Relaxed structures: I4/mmm ZrAl3(001) on Pm-3m BaSnO3(100)

1 cell of ZrAl3(001) on 1 of BaSnO3(100), with [100] along [010]; the film is strained by +3.2% and +3.2% in the plane and −1.8% along its normal. The learned potential PET-MAD placed the film on the substrate, for up to three pairs of terminations. DFT then relaxed up to 6 Å on each side of the interface, with the rest of the substrate held and the rest of the film rigid, and the same atoms of each slab alone.

The interface (12 Al, 5 Ba, 15 O, 5 Sn and 4 Zr atoms), relaxed in r2SCAN+rVV10:
41
Lattice="4.1233 0 0 0 4.1233 0 0 0 50.4" pbc="T T F"
O 2.059 2.06 7.667
Ba 0.001 4.122 7.792
O 0 2.06 9.728
Sn 2.061 2.059 9.707
O 2.062 4.122 9.728
O 2.061 2.062 11.777
Ba 4.121 4.12 11.806
O 2.062 0 13.841
O 0 2.062 13.841
Sn 2.062 2.062 13.841
Ba 0 0 15.902
O 2.062 2.062 15.902
O 2.062 0 17.964
O 0 2.062 17.964
Sn 2.062 2.062 17.964
Ba 0 0 20.025
O 2.062 2.062 20.025
O 2.063 0.001 22.144
O 0.001 2.063 22.144
Sn 2.063 2.063 22.083
Ba 0.002 0.002 24.141
O 2.064 2.064 24.182
Sn 2.065 2.065 26.215
O 2.065 0.003 26.295
O 0.003 2.065 26.295
Al 2.066 0.004 28.211
Al 0.004 2.066 28.211
Zr 0.004 0.004 30.249
Al 2.066 2.066 30.212
Al 2.066 0.005 32.307
Al 0.005 2.066 32.307
Zr 0.004 0.005 34.28
Al 2.067 2.066 34.42
Al 2.066 0.002 36.508
Al 0.007 2.07 36.509
Al 0.007 0.004 38.544
Zr 2.069 2.065 38.73
Al 2.066 0.005 40.717
Al 0.005 2.069 40.717
Zr 2.065 2.064 42.639
Al 0.003 0.007 42.827

The strained slab of I4/mmm ZrAl3(001) alone (12 Al and 4 Zr atoms), relaxed in r2SCAN+rVV10:
16
Lattice="4.1233 0 0 0 4.1233 0 0 0 28" pbc="T T F"
Al 2.077 0.011 6.683
Al 0.015 2.073 6.683
Al 2.077 2.073 8.75
Zr 0.016 0.011 8.78
Al 2.077 0.011 10.816
Al 0.016 2.073 10.816
Zr 0.016 0.011 12.781
Al 2.078 2.073 12.921
Al 2.078 0.009 15.008
Al 0.018 2.076 15.01
Al 0.018 0.011 17.044
Zr 2.081 2.071 17.231
Al 2.078 0.011 19.218
Al 0.017 2.076 19.218
Zr 2.077 2.071 21.139
Al 0.014 0.013 21.327

The interface (12 Al, 5 Ba, 15 O, 5 Sn and 4 Zr atoms), relaxed in r2SCAN+rVV10:
41
Lattice="4.1233 0 0 0 4.1233 0 0 0 50.4" pbc="T T F"
O 2.059 2.06 7.563
Ba 0.001 4.122 7.687
O 0 2.06 9.623
Sn 2.061 2.059 9.602
O 2.062 4.122 9.623
O 2.061 2.062 11.673
Ba 4.121 4.12 11.702
O 2.062 0 13.736
O 0 2.062 13.736
Sn 2.062 2.062 13.736
Ba 0 0 15.797
O 2.062 2.062 15.797
O 2.062 0 17.859
O 0 2.062 17.859
Sn 2.062 2.062 17.859
Ba 0 0 19.921
O 2.062 2.062 19.921
O 2.063 0 21.99
O 0.001 2.062 21.997
Sn 2.063 2.062 21.982
O 2.064 2.063 24.045
Ba 0.003 0.001 24.056
O 2.066 0.002 26.074
Sn 2.065 2.063 26.104
O 0.004 2.063 26.158
Al 0.006 2.063 28.169
Zr 2.068 0.002 28.361
Al 0.008 0.002 30.314
Al 2.069 2.064 30.333
Zr 2.07 0.002 32.327
Al 0.009 2.063 32.439
Al 0.008 0 34.569
Al 2.071 2.067 34.57
Al 2.07 0.002 36.653
Zr 0.007 2.063 36.797
Al 0.003 0.002 38.772
Al 2.067 2.064 38.771
Zr 0.007 2.063 40.77
Al 2.066 0.003 40.875
Al 0.011 0.001 42.902
Al 2.066 2.064 42.903

The strained slab of I4/mmm ZrAl3(001) alone (12 Al and 4 Zr atoms), relaxed in r2SCAN+rVV10:
16
Lattice="4.1233 0 0 0 4.1233 0 0 0 28" pbc="T T F"
Al 0.014 2.065 6.713
Zr 2.076 0.004 6.843
Al 0.014 0.004 8.757
Al 2.076 2.065 8.757
Zr 2.076 0.003 10.756
Al 0.014 2.065 10.897
Al 0.013 0.001 12.993
Al 2.077 2.068 12.995
Al 2.075 0.003 15.077
Zr 0.013 2.065 15.222
Al 0.009 0.003 17.197
Al 2.073 2.065 17.196
Zr 0.013 2.065 19.195
Al 2.072 0.004 19.3
Al 0.017 0.003 21.326
Al 2.071 2.065 21.327

The interface (12 Al, 5 Ba, 15 O, 5 Sn and 4 Zr atoms), relaxed in r2SCAN+rVV10:
41
Lattice="4.1233 0 0 0 4.1233 0 0 0 50.4" pbc="T T F"
Sn 2.06 2.06 7.344
O 4.122 2.059 7.326
O 2.064 4.122 7.326
Ba 4.122 4.12 9.317
O 2.062 2.061 9.37
O 0.001 2.061 11.426
Sn 2.062 2.06 11.432
O 2.064 4.122 11.427
Ba 0 0 13.487
O 2.062 2.062 13.487
O 2.062 0 15.548
O 0 2.062 15.548
Sn 2.062 2.062 15.548
Ba 0 0 17.61
O 2.062 2.062 17.61
O 2.062 0 19.672
O 0 2.062 19.672
Sn 2.062 2.062 19.672
Ba 0 0 21.692
O 2.062 2.062 21.75
Sn 2.062 2.062 23.815
O 2.062 0 23.95
O 0 2.062 23.95
Ba 0 0 25.817
O 2.061 2.061 26.519
Zr 2.061 2.061 28.519
Al 0 4.122 29.043
Al 0 2.061 30.834
Al 2.061 4.123 30.834
Zr 2.061 2.061 32.849
Al 0 4.122 32.992
Al 2.063 0.002 35.069
Al 4.122 2.058 35.068
Al 2.061 2.061 37.152
Zr 4.122 4.122 37.297
Al 4.117 2.061 39.271
Al 2.058 4.122 39.271
Zr 4.121 4.122 41.27
Al 2.057 2.061 41.374
Al 0.003 2.06 43.401
Al 2.057 4.122 43.402
